Relaxed surfaces of SnInTe (R-3m)

Miller indices refer to the conventional cell with roughly a = 4.5 Å, c = 37.0 Å. A slab's termination, or an adsorbate's site, needn't be the most stable one. Unless it was free, the lattice is the bulk crystal's, which may come from another functional.

A (0001) slab (2 In, 2 Sn and 2 Te atoms), relaxed in r2SCAN+rVV10:
6
Lattice="4.4503 0 0 -2.2251 3.8541 0 0 0 23.5454" pbc="T T F"
Te 0 0 7.175
In 2.225 1.285 8.471
Sn 2.225 1.285 11.26
Sn 0 2.569 12.286
In 0 2.569 15.074
Te 0 0 16.371
